Relaxed surfaces of SrY4Si3O13 (P63)

Miller indices refer to the conventional cell with roughly a = 9.4 Å, c = 6.9 Å. A slab's termination, or an adsorbate's site, needn't be the most stable one. Unless it was free, the lattice is the bulk crystal's, which may come from another functional.

A (0001) slab (52 O, 12 Si, 4 Sr and 16 Y atoms), relaxed in r2SCAN with the first 34 atoms held:
84
Lattice="9.3619 0 0 -4.681 8.1077 0 0 0 29.2098" pbc="T T F"
O 1.358 4.25 12.716
O -1.679 4.807 12.716
O 0.321 7.159 12.716
Y 7.169 0.042 12.867
Y 1.133 1.878 12.867
Si -1.603 3.188 12.894
Si 2.722 5.126 12.894
Y 5.741 6.187 12.867
Si -1.119 7.902 12.894
O 0 0 12.964
O 3.668 1.399 13.031
O 6.316 2.477 13.031
O 4.059 4.231 13.031
O -0.683 2.796 14.18
O 2.601 6.118 14.18
O -1.918 7.301 14.18
Y 4.681 2.703 14.603
Sr 0 5.405 14.607
O 6.714 0.645 15.067
O 1.882 1.97 15.067
O 5.446 5.492 15.067
O 4.359 0.949 16.167
O 6.36 3.301 16.167
O 3.323 3.858 16.167
Si 5.8 0.206 16.346
Y -1.06 1.92 16.319
Si 1.959 2.982 16.346
Si 6.284 4.92 16.346
Y 3.548 6.23 16.319
Y -2.488 8.065 16.319
O 0 0 16.416
O 0.622 3.876 16.482
O -1.635 5.631 16.482
O 1.013 6.708 16.482
O 6.416 1.078 8.101
O 2.407 2.012 8.101
Y 4.681 2.703 8.088
O 5.22 5.017 8.101
O 0 0 9.243
Si 5.838 0.205 9.37
Si 1.94 2.95 9.37
O 0.505 3.696 9.354
Si 6.266 4.953 9.37
O -1.733 5.822 9.354
O 1.228 6.697 9.354
O 4.346 0.861 9.506
Y -1.084 1.911 9.547
O 6.444 3.333 9.506
O 3.253 3.914 9.506
Y 3.568 6.213 9.547
Y -2.484 8.091 9.547
O 6.737 0.695 10.654
O 1.914 1.925 10.654
O 5.391 5.487 10.654
Y 0 5.405 10.967
Sr 4.681 2.703 11.286
O -0.767 2.619 11.604
O 2.797 6.134 11.604
O -2.03 7.463 11.604
O 6.633 0.813 17.591
O 2.069 1.957 17.591
O 5.341 5.337 17.591
Y 0 5.405 18.085
O -0.712 2.605 18.468
Sr 4.681 2.703 18.475
O 2.781 6.188 18.468
O -2.069 7.422 18.468
O 1.463 4.263 19.565
O -1.72 4.71 19.565
O 0.258 7.243 19.565
Y 7.165 0.034 19.682
Y 1.128 1.886 19.682
Y 5.751 6.188 19.682
Si -1.507 3.106 19.839
Si 2.745 5.25 19.839
Si -1.238 7.86 19.839
O 0 0 19.866
O 3.308 1.339 20.043
O 6.548 2.195 20.043
O 4.187 4.574 20.043
O -0.414 2.952 21.035
O 2.331 6.273 21.035
O -1.917 6.99 21.035
Sr 0 5.405 21.463

A (11-20) slab (78 O, 18 Si, 6 Sr and 24 Y atoms), relaxed in r2SCAN:
126
Lattice="6.9026 0 0 0 16.2154 0 0 0 30.0859" pbc="T T F"
O 1.925 15.432 7.57
Sr 3.3 13.555 8.14
Y 3.208 2.801 8.428
O 5.091 8.039 8.359
O 1.979 4.414 8.514
O 3.299 11.004 8.721
O 0.656 10.339 8.908
O 1.697 1.494 9.024
Si 1.74 16.067 9.009
O 5.068 3.929 9.199
Y 5.296 9.944 9.204
Y 5.152 6.324 9.426
Si 1.888 11.198 9.552
O 5.166 13.768 9.608
O 0.486 6.375 9.681
Si 1.684 5.288 9.839
O 1.703 12.797 9.773
O 3.057 15.603 9.935
O 0.509 15.634 10.01
O 2.988 6.235 10.139
Y 1.695 8.278 10.412
O 3.753 2.204 10.498
Si 5.181 3.039 10.586
Y 5.25 15.952 10.637
O 6.279 1.861 10.678
O 3.914 8.775 10.893
O 6.503 8.923 10.994
Si 5.16 13.043 11.034
O 1.989 10.514 11.067
O 5.071 11.418 11.094
O 1.405 4.358 11.171
Y 1.562 1.849 11.441
Y 1.714 14.292 11.492
O 5.355 6.71 11.776
Si 5.207 8.325 11.76
O 5.265 3.945 11.922
O 3.916 13.641 11.934
O 6.44 13.568 11.928
O 1.532 7.163 12.407
O 1.698 0.053 12.644
O 5.165 0.021 12.742
Sr 3.402 5.406 12.664
Y 3.474 10.792 12.715
Sr 0.04 10.866 12.694
Y 6.873 5.327 12.777
O 5.043 9.063 13.183
O 2.973 2.796 13.306
O 1.892 12.331 13.297
O 0.379 2.778 13.392
Y 5.132 1.944 13.74
O 1.855 9.488 13.747
Y 5.16 14.294 13.828
Si 1.709 7.888 13.868
O 5.059 11.965 14.088
Si 1.709 3.206 14.251
O 1.583 4.829 14.37
O 5.263 5.592 14.384
Si 1.755 13.237 14.625
O 0.454 14.219 14.561
O 2.998 7.284 14.669
O 0.423 7.404 14.749
O 3.028 14.246 14.722
Y 1.703 0.03 14.816
O 3.875 0.704 15.336
Y 5.154 8.078 15.27
O 6.449 0.824 15.417
O 6.48 10.077 15.364
O 3.905 10.104 15.525
Si 5.206 11.086 15.461
O 1.812 2.516 15.701
O 5.034 3.279 15.716
Si 5.16 4.901 15.835
O 1.608 12.358 15.997
Si 5.161 0.22 16.217
Y 1.681 6.164 16.345
Y 1.709 10.029 16.258
O 5.306 14.835 16.338
O 3.83 5.33 16.694
O 6.425 5.311 16.78
O 5.343 11.992 16.789
O 1.591 15.26 16.903
Y 3.422 2.78 17.309
O 1.714 8.087 17.344
Sr 6.853 2.701 17.422
O 5.149 8.055 17.441
Y 0.023 13.531 17.371
Sr 3.491 13.457 17.392
O 4.983 0.945 17.679
O 1.813 4.162 18.164
O 0.465 10.682 18.152
O 2.989 10.755 18.157
O 1.904 1.397 18.31
Si 1.755 15.998 18.325
Y 5.013 6.258 18.645
Y 5.166 10.031 18.594
O 4.856 3.75 18.914
O 1.62 12.905 18.992
O 5.441 13.809 19.019
Si 1.709 11.28 19.052
O 3.051 15.4 19.091
O 0.463 15.548 19.193
O 2.828 6.246 19.408
Y 1.799 8.371 19.449
Si 1.729 5.069 19.5
O 0.301 5.904 19.588
Y 5.146 16.045 19.674
O 6.439 1.873 19.946
O 3.96 8.689 20.076
Si 5.135 2.82 20.247
O 6.509 8.72 20.151
O 5.155 11.526 20.313
O 3.937 1.733 20.404
O 1.714 10.555 20.478
Si 5.339 13.125 20.534
Y 1.701 1.784 20.66
O 1.617 4.179 20.887
Y 1.845 14.379 20.882
O 5.149 6.613 21.062
Si 5.191 8.256 21.077
O 4.108 13.984 21.178
O 6.75 13.319 21.365
O 5.43 3.693 21.572
O 1.639 0.069 21.727
Y 6.659 5.307 21.658
Sr 6.752 10.768 21.946
O 5.377 8.891 22.516

A (0001) slab (52 O, 12 Si, 4 Sr and 16 Y atoms), relaxed in r2SCAN with the first 34 atoms held:
84
Lattice="9.3619 0 0 -4.681 8.1077 0 0 0 28.7457" pbc="T T F"
O 4.359 0.949 12.252
O 6.36 3.301 12.252
O 3.323 3.858 12.252
Si 5.8 0.206 12.43
Y -1.06 1.92 12.403
Si 1.959 2.982 12.43
Si 6.284 4.92 12.43
Y 3.548 6.23 12.403
Y -2.488 8.065 12.403
O 0 0 12.5
O 0.622 3.876 12.566
O -1.635 5.631 12.566
O 1.013 6.708 12.566
O 6.599 0.806 13.716
O 2.08 1.989 13.716
O 5.364 5.312 13.716
Sr 4.681 2.703 14.143
Y 0 5.405 14.139
O -0.765 2.615 14.603
O 2.799 6.137 14.603
O -2.034 7.463 14.603
O 1.358 4.25 15.703
O -1.679 4.807 15.703
O 0.321 7.159 15.703
Y 7.169 0.042 15.854
Y 1.133 1.878 15.854
Si -1.603 3.188 15.882
Si 2.722 5.126 15.882
Y 5.741 6.187 15.854
Si -1.119 7.902 15.882
O 0 0 15.952
O 3.668 1.399 16.018
O 6.316 2.477 16.018
O 4.059 4.231 16.018
O -0.805 2.183 7.907
O 3.193 6.319 7.907
O -2.388 7.713 7.907
O 1.638 4.111 8.87
O -1.94 4.634 8.87
O 0.302 7.471 8.87
Y 7.158 0.023 9.039
Y 1.122 1.897 9.039
Si -1.676 3.05 8.984
Si 2.878 5.131 8.984
Y 5.763 6.188 9.039
Si -1.202 8.034 8.984
O 3.42 1.539 9.153
O 6.319 2.193 9.153
O 4.304 4.376 9.153
O 0 0 9.546
O -0.723 2.844 10.337
O 2.58 6.059 10.337
O -1.856 7.312 10.337
Sr 0 5.405 10.407
Y 4.681 2.703 10.458
O 6.822 0.581 11.246
O 1.773 1.91 11.246
O 5.448 5.617 11.246
O -0.708 2.843 17.218
O 2.573 6.072 17.218
O -1.864 7.299 17.218
Y 4.681 2.703 17.512
Sr 0 5.405 17.537
O 6.805 0.514 18.144
O 1.723 1.957 18.144
O 5.514 5.637 18.144
O 4.4 0.87 19.144
O 6.408 3.376 19.144
O 3.234 3.862 19.144
Y -1.07 1.869 19.186
Y 3.598 6.246 19.186
Y -2.527 8.1 19.186
O 0 0 19.499
Si 5.871 0.263 19.464
Si 1.973 2.892 19.464
Si 6.199 4.953 19.464
O 0.554 3.707 19.794
O -1.747 5.775 19.794
O 1.194 6.733 19.794
O 6.586 1.099 20.641
O 2.339 1.855 20.641
O 5.118 5.154 20.641
Y 0 5.405 20.981
Sr 4.681 2.703 21.087

A (10-12) slab (104 O, 24 Si, 8 Sr and 32 Y atoms), relaxed in r2SCAN with the first 72 atoms held:
168
Lattice="9.3619 0 0 0 17.6234 0 0 0 29.406" pbc="T T F"
O 0.683 1.313 12.179
O 2.647 3.639 12.153
O 6.316 7.066 12.232
Y 1.133 6.451 12.316
Y 3.621 15.301 12.3
Y 4.681 1.564 12.531
Sr 0 10.378 12.536
O 9.04 14.349 12.541
O 7.48 2.42 12.672
O 3.668 6.075 12.654
O 5.446 10.638 12.924
Y 7.169 4.762 13.035
Si 1.119 13.735 12.996
O 0 4.761 13.141
Y 6.874 13.496 13.068
O 4.681 13.573 13.141
Si 3.562 4.544 13.157
O 8.679 7.81 13.165
O 5.002 3.791 13.284
O 6.761 15.879 13.481
Y 4.681 7.889 13.59
Sr 0 16.703 13.594
Y 1.06 2.956 13.804
Y 3.548 11.807 13.787
O 1.013 12.311 13.75
O 1.918 14.791 13.944
O 3.916 16.803 14.051
O 3.002 1.627 14.206
Si 7.403 1.99 14.245
O 7.727 11.32 14.172
O 1.882 7.397 14.304
Si 6.284 10.612 14.325
O 6.039 1.114 14.424
O 2.763 4.495 14.576
O 3.323 9.565 14.577
O 8.74 1.22 14.72
O 6.714 6.178 14.823
O 6.36 9.053 14.795
O 0.622 9.705 14.859
Si 3.078 0.207 15.004
O 7.282 3.407 15.039
Si 1.959 8.829 15.084
O 7.328 13.803 15.328
O 5.364 11.477 15.355
O 1.635 17.23 15.407
Y 8.302 7.842 15.475
Y 5.814 16.614 15.492
Sr 4.681 2.918 15.711
O 4.359 6.889 15.717
Y 0 11.728 15.707
O 2.799 12.583 15.847
O 8.349 16.238 15.829
O 0.765 3.178 16.1
Y 2.193 6.036 16.244
Si 5.8 6.275 16.172
Y 2.488 14.925 16.211
O 3.998 0.35 16.34
O 0 6.113 16.317
Si 8.243 14.708 16.333
O 4.681 14.925 16.317
O 0.321 13.954 16.46
O 2.08 8.419 16.656
Y 0 0.429 16.766
Sr 4.681 9.243 16.77
O 5.694 4.851 16.926
Y 8.229 4.347 16.963
Y 5.741 13.12 16.979
O 6.599 7.331 17.12
O 8.597 9.343 17.227
O 3.046 3.86 17.348
O 7.683 11.79 17.381
Si 2.722 12.153 17.42
O 3.374 16.256 7.722
O 1.273 4.687 8.246
O 3.783 13.494 8.206
O 3.193 6.816 8.295
O 0.458 7.119 8.545
Si 3.117 14.959 8.584
O 7.07 3.334 8.687
Si 1.815 6.177 8.697
O 1.604 14.517 9.032
O 6.927 11.516 9.055
Sr 4.483 0.013 9.263
Y 8.555 4.879 9.312
O 4.376 3.858 9.432
Y 0.383 9.064 9.398
O 2.457 9.995 9.47
Y 5.624 13.58 9.45
O 8.168 13.769 9.519
O 0.522 0.194 9.827
Si 5.89 3.433 9.802
O 0.204 11.391 9.798
Y 2.446 12.325 9.847
Si 8.153 12.195 9.895
Y 2.233 3.493 9.958
O 4.002 15.23 10
Sr 4.527 6.346 10.235
O 0.093 3.29 10.306
O 2.009 5.763 10.349
O 4.546 12.062 10.418
Y 0.146 15.39 10.357
O 5.842 1.938 10.518
O 2.923 1.212 10.719
Y 8.222 1.601 10.708
O 6.512 4.606 10.786
Y 5.88 10.446 10.774
O 7.789 8.977 10.872
O 8.572 6.458 10.98
Si 2.749 9.514 11.01
Si 1.53 0.435 11.083
O 6.317 14.792 11.232
O 1.431 8.547 11.273
O 4.175 8.774 11.259
O 7.867 16.948 11.29
O 7.559 11.972 11.436
O 2.006 13.646 11.629
O 1.753 16.547 11.672
O 5.205 17.15 11.682
Si 7.779 7.605 11.809
O 2.527 10.827 11.932
Si 6.541 16.251 11.911
O 6.612 0.008 17.412
Si 1.604 3.18 17.504
O 1.375 11.268 17.565
O 7.422 14.642 17.744
O 8 2.155 17.805
O 4.04 11.314 17.852
O 1.651 1.62 17.977
O 2.169 16.3 18.011
Si 7.885 10.407 18.243
O 2.61 13.535 18.23
O 5.273 2.183 18.32
Si 6.69 1.347 18.372
O 2.612 6.482 18.444
O 0.704 4.075 18.525
Y 3.6 0.411 18.563
Y 1.151 9.15 18.571
O 6.448 9.751 18.771
O 9.119 16.95 18.829
Y 4.997 4.465 18.998
O 7.325 5.051 18.961
O 5.265 13.11 19.248
Sr 9.177 13.201 19.22
Y 7.155 7.393 19.324
O 9.317 7.543 19.263
O 4.771 16.384 19.341
Y 6.935 16.198 19.354
Si 1.215 16.468 19.37
O 3.386 8.899 19.49
O 8.92 10.622 19.455
O 4.96 6.714 19.581
Si 3.409 7.223 19.685
O 7.03 0.787 19.852
Y 4.888 10.81 19.851
Y 3.522 14.744 19.885
Sr 9.331 1.789 20.086
Y 0.75 5.776 20.112
O 1.249 15.056 20.146
O 1.98 0.041 20.16
O 7.284 14.267 20.548
Si 7.431 4.73 20.663
Si 5.956 13.367 20.796
O 5.99 4.054 20.852
O 2.545 6.692 20.942
O 8.812 3.947 20.967
O 7.748 6.265 21.106
O 6.099 11.811 21.242
O 4.732 14.134 21.516

A (10-11) slab (52 O, 12 Si, 4 Sr and 16 Y atoms), relaxed in r2SCAN with the first 38 atoms held:
84
Lattice="9.3619 0 0 4.681 10.648 0 0 0 26.9849" pbc="T T F"
Si 7.403 1.089 11.539
O 4.359 6.204 11.483
O 3.002 0.731 11.61
Sr 4.681 8.765 11.786
O 7.282 2.679 11.875
O 11.442 7.946 11.924
O 6.039 0.307 11.971
Si 5.8 5.754 12.101
O 8.74 0.497 12.223
Y 11.555 5.548 12.241
O 8.597 8.997 12.193
O 9.362 5.643 12.288
Sr 4.681 2.412 12.662
O 6.599 7.045 12.691
Si 7.759 10.262 12.796
O 10.127 2.777 12.956
O 5.694 4.62 13.245
Y 8.229 4.15 13.431
O 6.316 9.809 13.36
Y 10.495 9.247 13.624
O 3.046 3.799 13.944
O 3.998 0.149 14.029
O 13.03 8.988 14.059
Si 1.603 3.17 14.301
O 12.009 6.514 14.307
Y 9.362 0.352 14.411
Y 7.169 7.849 14.814
O 8.004 2.246 14.854
O 9.362 7.88 14.916
O 10.045 4.302 15.026
Si 3.562 7.678 14.996
O 5.303 2.464 15.081
O 6.563 0.095 15.239
O 1.679 1.822 15.215
O 7.48 5.505 15.166
Y 4.681 4.647 15.287
O 5.002 6.996 15.342
Si 6.64 1.694 15.557
O 5.335 9.272 7.74
Y 8.686 0.139 8.645
O 4.472 4.492 8.826
O 7.879 9.818 8.773
O 2.626 2.29 8.98
Si 6.392 9.317 8.97
O 8.933 2.38 9.316
Y 4.371 6.583 9.282
Si 3.691 3.286 9.626
O 12.602 8.705 9.603
Y 6.981 3.281 9.762
O 6.303 7.863 9.785
O 7.051 0.846 9.901
O 11.596 6.366 9.892
O 9.863 8.431 9.862
O 5.606 10.442 9.975
Y 4.634 0.018 10.107
O 4.992 2.352 10.079
Si 11.32 7.926 10.29
Y 1.283 1.999 10.74
O 6.763 5.255 10.833
O 2.929 3.729 11.033
Y 8.27 7.141 11.082
Y 10.411 6.241 16.07
O 6.446 9.617 16.082
O 12.01 8.086 16.326
Y 3.36 0.739 16.408
O 8.958 0.25 16.549
Si 7.432 5.566 16.802
O 3.063 5.388 16.949
O 3.632 2.912 17.141
O 7.077 7.107 17.112
O 7.054 1.882 17.153
Sr 9.51 2.728 17.225
O 6.136 4.605 17.184
Y 11.751 10.083 17.328
O 8.879 5.178 17.357
Si 5.515 10.143 17.358
O 5.07 0.432 17.808
O 1.762 0.659 17.964
Si 2.995 4.172 18.097
Sr 4.879 6.8 18.092
Y 5.398 2.674 18.32
O 4.606 9.184 18.297
O 10.937 3.878 18.655
O 4.231 4.394 19.143
